Relaxed structures: Fm-3m GeTe(111) on R-3m Bi2Te2Se(0001)

2 cells of GeTe(111) on 2 of Bi2Te2Se(0001), with [10-1] along [1-210]; the film is strained by +2.4% and +2.4% in the plane and −2.0% along its normal. The learned potential PET-MAD placed the film on the substrate, for up to three pairs of terminations. DFT then relaxed up to 6 Å on each side of the interface, with the rest of the substrate held and the rest of the film rigid, and the same atoms of each slab alone.

The interface (12 Bi, 14 Ge, 6 Se and 26 Te atoms), relaxed in r2SCAN+rVV10:
58
Lattice="4.3063 0 0 0 7.4588 0 0 0 67.2" pbc="T T F"
Te 0.008 0.005 7.01
Te 2.162 3.734 7.01
Bi 2.159 1.248 8.764
Bi 0.006 4.977 8.764
Se 0.005 2.49 10.615
Se 2.158 6.219 10.615
Bi 0 0 12.452
Bi 2.153 3.729 12.452
Te 2.153 1.243 14.211
Te 0 4.973 14.211
Te 0 2.486 17.315
Te 2.153 6.216 17.315
Bi 0 0 19.074
Bi 2.153 3.729 19.074
Se 2.153 1.243 20.92
Se 0 4.973 20.92
Bi 0 2.486 22.767
Bi 2.153 6.216 22.767
Te 0 0 24.526
Te 2.153 3.729 24.526
Te 2.153 1.243 27.63
Te 0 4.973 27.63
Bi 0 2.486 29.389
Bi 2.153 6.216 29.389
Se 2.147 3.716 31.242
Se 4.3 7.448 31.236
Bi 2.137 1.214 33.08
Bi 4.296 4.963 33.115
Te 4.295 2.455 34.859
Te 2.144 6.207 34.875
Ge 2.086 3.577 36.984
Te 2.095 1.188 38.25
Te 4.262 4.858 38.302
Ge 4.246 2.308 39.783
Ge 2.034 5.971 40.216
Te 2.079 3.63 41.715
Te 4.24 7.313 41.677
Ge 2.07 1.069 43.371
Ge 4.223 4.798 43.371
Te 4.223 2.312 45.054
Te 2.07 6.041 45.054
Ge 2.07 3.555 46.736
Ge 4.223 7.284 46.736
Te 2.07 1.069 48.419
Te 4.223 4.798 48.419
Ge 4.223 2.312 50.101
Ge 2.07 6.041 50.101
Te 2.07 3.555 51.783
Te 4.223 7.284 51.783
Ge 2.07 1.069 53.466
Ge 4.223 4.798 53.466
Te 2.073 5.954 55.117
Te 4.227 2.327 55.21
Ge 2.056 3.635 56.648
Ge 4.23 7.317 57.18
Te 2.079 0.953 58.684
Te 4.238 4.81 58.702
Ge 2.076 6.037 60.057

The strained slab of Fm-3m GeTe(111) alone (14 Ge and 14 Te atoms), relaxed in r2SCAN+rVV10:
28
Lattice="4.3063 0 0 0 7.4588 0 0 0 38.4" pbc="T T F"
Ge 2.021 3.556 7.735
Te 2.02 1.193 9.033
Te 4.176 4.813 9.055
Ge 4.173 2.289 10.56
Ge 2.014 5.972 11.02
Te 2.019 3.615 12.486
Te 4.173 7.309 12.461
Ge 2.018 1.065 14.152
Ge 4.171 4.794 14.152
Te 4.171 2.308 15.835
Te 2.018 6.037 15.835
Ge 2.018 3.551 17.517
Ge 4.171 7.28 17.517
Te 2.018 1.065 19.2
Te 4.171 4.794 19.2
Ge 4.171 2.308 20.882
Ge 2.018 6.037 20.882
Te 2.018 3.551 22.564
Te 4.171 7.28 22.564
Ge 2.018 1.065 24.247
Ge 4.171 4.794 24.247
Te 2.022 5.95 25.898
Te 4.175 2.323 25.99
Ge 2.005 3.631 27.429
Ge 4.178 7.313 27.961
Te 2.027 0.949 29.465
Te 4.187 4.806 29.483
Ge 2.025 6.034 30.838
